Relaxed structures from a DFT study of AsCl3 adsorbed on α-cristobalite SiO2(101) with 4.9 single silanols per nm²

They can include metastable forms and reference structures, such as a clean host or a free molecule. Learned potentials proposed many of the starting structures, and made any amorphous part.

A slab (AsCl3H16O64Si32), relaxed in r2SCAN+rVV10 with the first 40 atoms held:
116
Lattice="12.8567 0 0 -2.0524 12.6918 0 0 0 29" pbc="T T F"
H 7.08 2.814 5
H 3.353 5.987 5
H -0.375 9.16 5
H 8.755 12.333 5
H 1.73 0.184 5.474
H 10.859 3.357 5.474
H 7.132 6.53 5.474
H 3.405 9.703 5.474
O 5.86 1.102 6.332
O 2.133 4.275 6.332
O 11.262 7.448 6.332
O 7.535 10.621 6.332
Si 6.589 2.542 6.355
Si 2.862 5.715 6.355
Si -0.866 8.888 6.355
Si 8.264 12.061 6.355
Si 2.254 0.294 6.843
O 9.267 0.518 6.773
Si 11.383 3.467 6.843
O 5.539 3.691 6.773
Si 7.656 6.64 6.843
O 1.812 6.864 6.773
Si 3.929 9.813 6.843
O 10.941 10.037 6.773
O 0 2.816 6.898
O 9.129 5.989 6.898
O 5.402 9.162 6.898
O 1.675 12.335 6.898
Si 5.232 0.017 7.345
O 2.383 1.84 7.29
Si 1.505 3.19 7.345
O 11.512 5.013 7.29
Si 10.634 6.363 7.345
O 7.785 8.186 7.29
Si 6.907 9.536 7.345
O 4.058 11.358 7.29
O 7.806 2.577 7.414
O 4.078 5.75 7.414
O 0.351 8.923 7.414
O 9.48 12.096 7.414
Si 9.108 1.72 7.849
Si 10.774 11.237 7.848
O 10.408 2.678 7.863
Si 5.378 4.889 7.85
O 6.677 5.848 7.864
Si 1.652 8.068 7.857
O 2.955 9.021 7.863
O -0.774 12.187 7.866
O 5.263 0.637 8.834
O 1.526 3.833 8.824
O 10.662 7.012 8.82
O 6.907 10.181 8.826
O 8.94 1.142 9.347
O 5.191 4.276 9.333
O 10.524 10.654 9.332
O 1.482 7.528 9.374
O 0.114 2.147 10.25
O 9.187 5.354 10.215
Si 4.598 0.394 10.28
Si 0.875 3.577 10.274
Si 9.984 6.763 10.256
O 5.471 8.542 10.279
Si 6.258 9.96 10.283
O 1.749 11.674 10.254
O 3.584 1.609 10.6
O -0.153 4.773 10.62
O 8.968 7.97 10.594
O 5.258 11.172 10.646
Si 9.434 1.378 10.871
Si 5.676 4.496 10.863
Si 1.93 7.716 10.921
Si 11.047 10.837 10.851
O -0.344 10.182 10.989
O 10.895 0.75 11.133
O 7.153 3.9 11.115
O 9.559 2.947 11.224
O 5.784 6.074 11.18
O 3.41 7.129 11.185
O -1.653 12.396 11.238
O 5.747 0.41 11.418
Si 12.45 1.097 11.377
O 2.044 3.606 11.393
Si 8.694 4.303 11.354
O 11.141 6.766 11.386
Si 4.976 7.45 11.372
O 2.01 9.271 11.372
O 7.438 9.974 11.39
Si 1.157 10.648 11.359
Si 3.359 2.731 11.749
Si 8.74 9.087 11.745
O 8.371 0.63 11.828
O 4.633 3.726 11.829
Si -0.395 5.907 11.754
O 0.879 6.899 11.838
O 10.025 10.064 11.842
Si 5.056 12.313 11.786
O -0.171 1.747 12.85
O 8.911 4.986 12.817
O 1.261 11.465 12.757
O 5.256 8.031 12.87
H 0.74 1.725 13.176
O 3.013 2.005 13.163
H 9.809 4.93 13.174
O -0.765 5.217 13.18
H 6.175 8.118 13.164
O 8.358 8.365 13.155
H 3.404 1.136 13.313
O 4.831 11.663 13.255
H -0.288 4.424 13.442
H 8.757 7.511 13.351
H 1.196 11.029 13.619
H 5.591 11.508 13.821
As 3.411 9.194 14.406
Cl 2.871 7.16 14.98
Cl 1.846 10.24 15.63
Cl 5.107 9.513 15.754

A slab (AsCl3H16O64Si32), relaxed in r2SCAN+rVV10 with the first 40 atoms held:
116
Lattice="12.8567 0 0 -2.0524 12.6918 0 0 0 29" pbc="T T F"
H 7.08 2.814 5
H 3.353 5.987 5
H -0.375 9.16 5
H 8.755 12.333 5
H 1.73 0.184 5.474
H 10.859 3.357 5.474
H 7.132 6.53 5.474
H 3.405 9.703 5.474
O 5.86 1.102 6.332
O 2.133 4.275 6.332
O 11.262 7.448 6.332
O 7.535 10.621 6.332
Si 6.589 2.542 6.355
Si 2.862 5.715 6.355
Si -0.866 8.888 6.355
Si 8.264 12.061 6.355
Si 2.254 0.294 6.843
O 9.267 0.518 6.773
Si 11.383 3.467 6.843
O 5.539 3.691 6.773
Si 7.656 6.64 6.843
O 1.812 6.864 6.773
Si 3.929 9.813 6.843
O 10.941 10.037 6.773
O 0 2.816 6.898
O 9.129 5.989 6.898
O 5.402 9.162 6.898
O 1.675 12.335 6.898
Si 5.232 0.017 7.345
O 2.383 1.84 7.29
Si 1.505 3.19 7.345
O 11.512 5.013 7.29
Si 10.634 6.363 7.345
O 7.785 8.186 7.29
Si 6.907 9.536 7.345
O 4.058 11.358 7.29
O 7.806 2.577 7.414
O 4.078 5.75 7.414
O 0.351 8.923 7.414
O 9.48 12.096 7.414
Si 5.378 4.893 7.838
Si 9.106 1.718 7.851
O 10.406 2.676 7.864
O 6.679 5.848 7.864
Si 1.652 8.063 7.853
O 2.952 9.023 7.862
Si 10.78 11.238 7.852
O -0.775 12.193 7.863
O 5.23 0.658 8.827
O 1.528 3.831 8.826
O 10.648 7.006 8.826
O 6.92 10.189 8.821
O 8.922 1.136 9.347
O 5.186 4.278 9.318
O 1.49 7.466 9.346
O 10.589 10.657 9.348
Si 4.585 0.464 10.293
O 0.068 2.195 10.262
Si 0.862 3.606 10.275
O 9.204 5.38 10.285
Si 9.997 6.792 10.282
O 5.446 8.585 10.275
Si 6.254 9.986 10.272
O 1.743 11.745 10.321
O 3.598 1.698 10.631
O -0.142 4.827 10.604
O 8.987 8.006 10.621
O 5.263 11.21 10.614
Si 5.695 4.55 10.822
Si 9.423 1.36 10.872
Si 1.969 7.706 10.878
Si 11.092 10.876 10.873
O 10.887 0.734 11.11
O 7.149 3.906 11.089
O 5.844 6.127 11.117
O -0.304 10.241 11.102
O 9.554 2.934 11.212
O 3.436 7.087 11.155
O 2.092 9.28 11.195
O -1.632 12.445 11.226
O 5.77 0.504 11.393
Si 12.43 1.118 11.374
O 2.016 3.622 11.409
Si 8.692 4.285 11.364
O 11.164 6.811 11.401
Si 4.985 7.475 11.365
O 7.426 9.992 11.388
Si 1.234 10.635 11.396
O 8.373 0.616 11.848
Si 3.374 2.826 11.776
O 4.635 3.85 11.826
Si -0.366 5.951 11.753
O 0.907 6.944 11.833
Si 8.752 9.144 11.751
O 10.033 10.122 11.841
Si 5.032 12.335 11.762
O -0.224 1.759 12.856
O 8.835 4.887 12.873
O 5.26 8.023 12.872
O 1.388 11.199 12.904
H 6.189 8.117 13.128
O 3.11 2.178 13.236
O -0.717 5.249 13.178
O 8.363 8.469 13.184
H 2.282 11.312 13.246
O 4.668 11.653 13.192
H 0.634 1.618 13.273
H 9.714 4.852 13.273
H -0.219 4.466 13.431
H 5.212 10.933 13.52
H 8.942 7.805 13.566
H 3.865 2.026 13.813
As 6.163 4.776 14.312
Cl 6.393 2.592 14.516
Cl 4.188 4.978 15.218
Cl 7.386 5.424 16

A slab (AsCl3H16O64Si32), relaxed in r2SCAN+rVV10 with the first 40 atoms held:
116
Lattice="12.8567 0 0 -2.0524 12.6918 0 0 0 29" pbc="T T F"
H 7.08 2.814 5
H 3.353 5.987 5
H -0.375 9.16 5
H 8.755 12.333 5
H 1.73 0.184 5.474
H 10.859 3.357 5.474
H 7.132 6.53 5.474
H 3.405 9.703 5.474
O 5.86 1.102 6.332
O 2.133 4.275 6.332
O 11.262 7.448 6.332
O 7.535 10.621 6.332
Si 6.589 2.542 6.355
Si 2.862 5.715 6.355
Si -0.866 8.888 6.355
Si 8.264 12.061 6.355
Si 2.254 0.294 6.843
O 9.267 0.518 6.773
Si 11.383 3.467 6.843
O 5.539 3.691 6.773
Si 7.656 6.64 6.843
O 1.812 6.864 6.773
Si 3.929 9.813 6.843
O 10.941 10.037 6.773
O 0 2.816 6.898
O 9.129 5.989 6.898
O 5.402 9.162 6.898
O 1.675 12.335 6.898
Si 5.232 0.017 7.345
O 2.383 1.84 7.29
Si 1.505 3.19 7.345
O 11.512 5.013 7.29
Si 10.634 6.363 7.345
O 7.785 8.186 7.29
Si 6.907 9.536 7.345
O 4.058 11.358 7.29
O 7.806 2.577 7.414
O 4.078 5.75 7.414
O 0.351 8.923 7.414
O 9.48 12.096 7.414
Si 1.65 8.066 7.847
Si 9.106 1.718 7.852
O 10.407 2.675 7.864
Si 5.379 4.89 7.85
O 6.677 5.85 7.864
O 2.954 9.019 7.864
Si 10.78 11.236 7.853
O -0.775 12.194 7.862
O 5.258 0.661 8.822
O 1.502 3.829 8.83
O 10.65 7.016 8.817
O 6.927 10.188 8.821
O 8.917 1.139 9.348
O 5.198 4.295 9.342
O 1.457 7.486 9.342
O 10.598 10.648 9.347
Si 4.582 0.443 10.265
O 0.079 2.203 10.313
Si 0.857 3.62 10.294
O 9.202 5.369 10.253
Si 9.987 6.785 10.264
O 5.483 8.561 10.268
Si 6.27 9.977 10.274
O 1.727 11.73 10.257
O 3.587 1.673 10.583
O -0.146 4.838 10.642
O 8.97 7.995 10.597
O 5.258 11.187 10.612
Si 9.411 1.363 10.876
Si 5.69 4.525 10.868
Si 1.955 7.725 10.862
Si 11.082 10.873 10.879
O 10.871 0.729 11.115
O 7.157 3.916 11.128
O 3.426 7.1 11.098
O -0.305 10.257 11.129
O 9.544 2.933 11.225
O 5.812 6.102 11.193
O 2.089 9.293 11.21
O -1.652 12.442 11.222
Si 4.974 7.469 11.346
O 5.741 0.465 11.394
Si 12.412 1.115 11.404
O 2.045 3.659 11.397
Si 8.705 4.301 11.375
O 11.158 6.82 11.377
O 7.432 9.991 11.398
Si 1.236 10.655 11.375
Si 3.357 2.78 11.745
Si 8.749 9.116 11.748
O 8.347 0.612 11.838
O 4.629 3.782 11.843
Si -0.375 5.981 11.772
O 0.925 6.95 11.842
O 10.029 10.099 11.836
Si 5.02 12.315 11.755
O 8.924 4.956 12.848
O 12.574 1.704 12.902
O 5.159 8.045 12.863
O 1.464 11.298 12.852
H 0.613 1.81 13.244
O 3.022 2.06 13.162
H 9.809 4.869 13.227
O -0.733 5.356 13.221
H 6.06 8.029 13.217
O 8.38 8.402 13.164
H 2.355 11.214 13.215
O 4.658 11.625 13.184
H 3.437 1.214 13.356
H 8.843 7.591 13.398
H 5.222 10.925 13.521
H -0.026 5.041 13.798
As 3.269 6.192 14.229
Cl 2.337 8.067 14.827
Cl 1.83 4.793 15.182
Cl 4.846 6.061 15.722

A slab (AsCl3H16O64Si32), relaxed in r2SCAN+rVV10 with the first 40 atoms held:
116
Lattice="12.8567 0 0 -2.0524 12.6918 0 0 0 29" pbc="T T F"
H 7.08 2.814 5
H 3.353 5.987 5
H -0.375 9.16 5
H 8.755 12.333 5
H 1.73 0.184 5.474
H 10.859 3.357 5.474
H 7.132 6.53 5.474
H 3.405 9.703 5.474
O 5.86 1.102 6.332
O 2.133 4.275 6.332
O 11.262 7.448 6.332
O 7.535 10.621 6.332
Si 6.589 2.542 6.355
Si 2.862 5.715 6.355
Si -0.866 8.888 6.355
Si 8.264 12.061 6.355
Si 2.254 0.294 6.843
O 9.267 0.518 6.773
Si 11.383 3.467 6.843
O 5.539 3.691 6.773
Si 7.656 6.64 6.843
O 1.812 6.864 6.773
Si 3.929 9.813 6.843
O 10.941 10.037 6.773
O 0 2.816 6.898
O 9.129 5.989 6.898
O 5.402 9.162 6.898
O 1.675 12.335 6.898
Si 5.232 0.017 7.345
O 2.383 1.84 7.29
Si 1.505 3.19 7.345
O 11.512 5.013 7.29
Si 10.634 6.363 7.345
O 7.785 8.186 7.29
Si 6.907 9.536 7.345
O 4.058 11.358 7.29
O 7.806 2.577 7.414
O 4.078 5.75 7.414
O 0.351 8.923 7.414
O 9.48 12.096 7.414
Si 9.106 1.72 7.839
O 10.407 2.675 7.865
Si 5.379 4.89 7.853
O 6.679 5.85 7.862
Si 1.651 8.064 7.852
O 2.952 9.021 7.863
Si 10.78 11.237 7.851
O -0.776 12.196 7.863
O 5.254 0.658 8.826
O 1.519 3.833 8.826
O 10.647 7.016 8.821
O 6.905 10.178 8.827
O 8.913 1.108 9.319
O 5.216 4.294 9.345
O 1.461 7.483 9.347
O 10.597 10.654 9.346
Si 4.59 0.433 10.275
O 0.075 2.207 10.286
Si 0.868 3.619 10.282
O 9.175 5.409 10.273
Si 9.981 6.811 10.271
O 5.468 8.572 10.319
Si 6.26 9.982 10.292
O 1.743 11.715 10.264
O 3.586 1.655 10.605
O -0.141 4.834 10.62
O 8.989 8.034 10.615
O 5.274 11.217 10.631
Si 9.423 1.378 10.824
Si 5.697 4.533 10.877
Si 1.964 7.703 10.873
Si -1.759 10.878 10.871
O 10.877 0.733 11.089
O 9.571 2.953 11.124
O 3.424 7.068 11.104
O -0.295 10.252 11.111
O 7.163 3.914 11.153
O 5.82 6.108 11.194
O 2.096 9.273 11.223
O -1.628 12.452 11.21
O 5.745 0.451 11.408
Si 12.42 1.111 11.364
O 2.035 3.638 11.401
Si 8.712 4.302 11.366
O 11.153 6.818 11.389
Si 4.962 7.462 11.395
O 7.445 10.021 11.393
Si 1.249 10.637 11.375
O 8.363 0.676 11.827
Si 3.362 2.78 11.753
O 4.635 3.773 11.833
Si -0.377 5.972 11.751
O 0.904 6.95 11.84
Si 8.758 9.16 11.761
O 10.047 10.133 11.846
Si 5.049 12.345 11.777
O 12.564 1.711 12.873
O 8.983 4.856 12.87
O 5.119 8.027 12.903
O 1.452 11.274 12.857
H 9.911 4.945 13.13
O 3.012 2.08 13.18
O -0.764 5.297 13.184
H 6.015 8.136 13.244
O 8.394 8.479 13.192
O 4.781 11.698 13.236
H 0.586 1.675 13.274
H 2.313 11.138 13.271
H 3.515 1.302 13.438
H 8.938 7.758 13.518
H -0.182 4.636 13.568
H 5.536 11.53 13.809
As 9.91 1.58 14.322
Cl 8.092 12.086 14.489
Cl 7.947 1.765 15.259
Cl 11.154 2.201 16.005
